Relaxed point defects in WC (P-6m2)

Each is one defect in a periodic cell, named by the atoms that it adds and removes. Nearby atoms may have rearranged, and its site needn't be the most stable one. Unless it was free, the lattice is the bulk crystal's, which may come from another functional.

Dy in place of one W atom (C32DyW31), relaxed in r2SCAN:
64
Lattice="-7.2811 2.5223 -5.6716 1.4562 7.5668 -5.6716 7.2811 -2.5223 -5.6716" pbc="T T T"
C 2.992 6.682 -15.504
C 1.458 4.216 -12.754
C -0.001 6.725 -12.757
C 2.92 6.726 -12.757
W -1.464 2.559 -11.343
W 1.464 2.56 -11.343
W -2.912 5.045 -11.343
W 2.909 5.047 -11.343
W 5.787 5.034 -11.343
W 0.001 5.052 -11.343
W -4.341 7.541 -11.343
W -1.45 7.564 -11.343
C 2.908 1.679 -9.932
C -1.463 4.216 -9.925
C 1.458 4.216 -9.932
C 4.357 4.199 -9.925
C -2.906 6.714 -9.925
C -0.001 6.725 -9.93
C 2.92 6.726 -9.93
C 0.001 1.772 -9.832
C 7.2 4.157 -9.836
W 0.002 0.001 -8.486
W 2.924 -0.009 -8.501
W 5.829 0.011 -8.511
W -1.452 2.533 -8.503
W 1.454 2.537 -8.501
W 4.362 2.518 -8.506
W 7.266 2.524 -8.505
W -2.919 5.041 -8.508
W -0.015 5.046 -8.51
W 2.924 5.042 -8.511
W 5.818 5.031 -8.505
W -4.357 7.564 -8.503
W -1.463 7.553 -8.51
C -0.081 6.679 -7.179
C 2.992 6.682 -7.182
C 4.371 -0.841 -7.077
C -2.9 1.677 -7.082
C 0.003 1.688 -7.085
C 2.915 1.683 -7.085
C 5.818 1.693 -7.09
C -4.374 4.201 -7.083
C -1.467 4.196 -7.09
C 1.457 4.206 -7.077
C 4.376 4.192 -7.09
C -2.925 6.721 -7.09
W 0.002 0.001 -5.672
W 2.914 0.003 -5.672
W -4.332 2.51 -5.672
W -1.456 2.518 -5.672
W 1.46 2.522 -5.672
W -2.92 5.04 -5.672
W -0.028 5.017 -5.672
Dy 1.454 7.566 -5.672
C 4.371 -0.841 -4.266
C -2.9 1.677 -4.261
C 0.003 1.688 -4.258
C 2.915 1.683 -4.258
C -1.467 4.196 -4.253
C 1.457 4.206 -4.266
W 0.002 0.001 -2.857
W 2.924 -0.009 -2.842
W 1.454 2.537 -2.842
C 0.001 1.772 -1.511
